Relaxed crystal structures

Ni2Ga (Pnma), no spin, relaxed in r2SCAN:
{"group": "Pnma", "cell": {"a": 4.986, "b": 3.741, "c": 7.317}, "sites": [["Ni", "4c", 0.8431, 0.25, 0.0719], ["Ni", "4c", 0.9325, 0.25, 0.7323], ["Ga", "4c", 0.3241, 0.25, 0.0997]]}

Ni9Ga7 (Pm-3m), relaxed in r2SCAN:
{"group": "Pm-3m", "cell": {"a": 5.72}, "sites": [["Ni", "1a", 0, 0, 0], ["Ni", "8g", 0.2501, 0.2501, 0.2501], ["Ga", "1b", 0.5, 0.5, 0.5], ["Ga", "3c", 0, 0.5, 0.5], ["Ga", "3d", 0.5, 0, 0]]}

Ni5Ga4 (P-31m), relaxed in r2SCAN:
{"group": "P-31m", "cell": {"a": 7.026, "c": 4.954}, "sites": [["Ni", "1a", 0, 0, 0], ["Ni", "1b", 0, 0, 0.5], ["Ni", "2d", "1/3", "2/3", 0.5], ["Ni", "6k", 0.349, 0, 0.8152], ["Ga", "2c", "1/3", "2/3", 0], ["Ga", "6k", 0.3179, 0, 0.3136]]}

Ni5Ga4 (R-3), no spin, relaxed in r2SCAN:
{"group": "R-3", "cell": {"a": 7.019, "c": 14.872}, "sites": [["Ni", "3a", 0, 0, 0], ["Ni", "3b", 0, 0, 0.5], ["Ni", "6c", 0, 0, 0.1703], ["Ni", "18f", 0.3434, -0.0006, 0.9396], ["Ga", "6c", 0, 0, 0.334], ["Ga", "18f", 0.3177, -0.0019, 0.1056]]}

Ni9Ga7 (I4/mmm), relaxed in r2SCAN:
{"group": "I4/mmm", "cell": {"a": 7.644, "c": 6.44}, "sites": [["Ni", "2a", 0, 0, 0], ["Ni", "16n", 0, 0.2497, 0.2761], ["Ga", "2b", 0, 0, 0.5], ["Ga", "4c", 0, 0.5, 0], ["Ga", "8h", 0.2277, 0.2277, 0]]}

Ni5Ga3 (Pbam), no spin, relaxed in r2SCAN:
{"group": "Pbam", "cell": {"a": 4.998, "b": 9.888, "c": 3.721}, "sites": [["Ni", "2a", 0, 0, 0], ["Ni", "4g", 0.4373, 0.2454, 0], ["Ni", "4h", 0.2025, 0.3877, 0.5], ["Ga", "2c", 0, 0.5, 0], ["Ga", "4h", 0.1841, 0.1407, 0.5]]}

Ni9Ga7 (Immm), relaxed in r2SCAN:
{"group": "Immm", "cell": {"a": 6.224, "b": 5.499, "c": 10.963}, "sites": [["Ni", "2a", 0, 0, 0], ["Ni", "16o", 0.2612, 0.2523, 0.1254], ["Ga", "2b", 0, 0.5, 0.5], ["Ga", "2c", 0.5, 0.5, 0], ["Ga", "2d", 0.5, 0, 0.5], ["Ga", "4i", 0, 0, 0.2369], ["Ga", "4j", 0.5, 0, 0.2545]]}

Ni11Ga9 (P4/m), no spin, relaxed in r2SCAN:
{"group": "P4/m", "cell": {"a": 6.103, "c": 6.336}, "sites": [["Ni", "1a", 0, 0, 0], ["Ni", "2h", 0.5, 0.5, 0.2169], ["Ni", "8l", 0.0996, 0.3017, 0.2615], ["Ga", "1b", 0, 0, 0.5], ["Ga", "4j", 0.3764, 0.1872, 0], ["Ga", "4k", 0.4048, 0.2092, 0.5]]}

Ni11Ga9 (P4/m), relaxed in r2SCAN:
{"group": "P4/m", "cell": {"a": 6.104, "c": 6.335}, "sites": [["Ni", "1a", 0, 0, 0], ["Ni", "2h", 0.5, 0.5, 0.2168], ["Ni", "8l", 0.0996, 0.3017, 0.2615], ["Ga", "1b", 0, 0, 0.5], ["Ga", "4j", 0.3764, 0.1872, 0], ["Ga", "4k", 0.4048, 0.2092, 0.5]]}

Ni2Ga (P63/mmc), no spin, relaxed in r2SCAN:
{"group": "P6_3/mmc", "cell": {"a": 3.998, "c": 4.962}, "sites": [["Ni", "2a", 0, 0, 0], ["Ni", "2c", "1/3", "2/3", 0.25], ["Ga", "2d", "1/3", "2/3", 0.75]]}
